Relaxed surfaces of Co3B (Pnma)

Miller indices refer to the conventional cell with roughly a = 5.2 Å, b = 6.6 Å, c = 4.4 Å. A slab's termination, or an adsorbate's site, needn't be the most stable one. Unless it was free, the lattice is the bulk crystal's, which may come from another functional.

A (101) slab (12 B and 36 Co atoms, net moment 46.7 μB), relaxed in RPBE:
48
Lattice="6.6631 0 0 0 6.8313 0 0 0 23.4005" pbc="T T F"
Co 4.997 6.776 7.18
Co 3.719 4.649 7.295
Co 6.275 4.649 7.295
Co 1.666 3.227 7.443
B 1.666 1.247 7.756
B 1.666 5.104 8.005
Co 3.687 2.077 8.15
Co 6.307 2.077 8.15
Co 0.427 6.617 8.407
Co 2.905 6.617 8.407
B 4.997 3.655 8.461
B 4.997 0.726 8.982
Co 4.997 5.495 9.434
Co 0.413 4.077 9.464
Co 2.918 4.077 9.464
Co 1.666 1.915 9.657
Co 4.997 2.833 10.314
Co 3.715 0.68 10.564
Co 6.28 0.68 10.564
Co 1.666 6.09 10.578
B 1.666 4.149 11.134
B 1.666 1.055 11.523
Co 3.727 4.987 11.595
Co 6.267 4.987 11.595
Co 0.396 2.66 11.805
Co 2.936 2.66 11.805
B 4.997 6.592 11.877
B 4.997 3.498 12.266
Co 0.383 0.136 12.836
Co 2.948 0.136 12.836
Co 4.997 1.557 12.823
Co 1.666 4.814 13.087
Co 4.997 5.732 13.743
Co 3.745 3.57 13.936
Co 6.25 3.57 13.936
Co 1.666 2.152 13.967
B 1.666 0.09 14.419
B 1.666 3.992 14.94
Co 3.758 1.03 14.994
Co 6.237 1.03 14.994
Co 0.356 5.57 15.251
Co 2.976 5.57 15.251
B 4.997 2.543 15.395
B 4.997 6.401 15.645
Co 4.997 4.42 15.958
Co 0.388 2.998 16.105
Co 2.944 2.998 16.105
Co 1.666 0.872 16.221

A (101) slab with S added as an adsorbate (12 B, 36 Co and 1 S atoms, net moment 46.5 μB), relaxed in RPBE with the first 24 atoms held:
49
Lattice="6.6631 0 0 0 6.8313 0 0 0 23.4005" pbc="T T F"
Co 4.997 6.776 5.93
Co 3.719 4.649 6.045
Co 6.275 4.649 6.045
Co 1.666 3.227 6.193
B 1.666 1.247 6.506
B 1.666 5.104 6.755
Co 3.687 2.077 6.9
Co 6.307 2.077 6.9
B 4.997 3.655 7.211
Co 0.427 6.617 7.157
Co 2.905 6.617 7.157
B 4.997 0.726 7.732
Co 0.413 4.077 8.214
Co 2.918 4.077 8.214
Co 4.997 5.495 8.184
Co 1.666 1.915 8.407
Co 4.997 2.833 9.064
Co 3.715 0.68 9.314
Co 6.28 0.68 9.314
Co 1.666 6.09 9.328
B 1.666 4.149 9.884
B 1.666 1.055 10.273
Co 3.727 4.987 10.345
Co 6.267 4.987 10.345
Co 0.396 2.658 10.553
Co 2.936 2.658 10.553
B 4.997 6.594 10.628
B 4.997 3.504 11.025
Co 0.384 0.137 11.586
Co 2.948 0.137 11.586
Co 4.997 1.564 11.587
Co 1.666 4.803 11.835
Co 4.997 5.737 12.492
Co 1.666 2.147 12.692
Co 3.736 3.568 12.684
Co 6.258 3.568 12.684
B 1.666 0.112 13.168
Co 3.746 1.039 13.732
Co 6.248 1.039 13.732
B 1.666 3.948 13.687
Co 0.365 5.571 13.983
Co 2.966 5.571 13.982
B 4.997 2.566 14.086
B 4.997 6.411 14.384
Co 4.997 4.436 14.706
Co 0.373 3.028 14.942
Co 2.959 3.028 14.942
Co 1.666 0.79 15.062
S 1.666 2.391 16.603
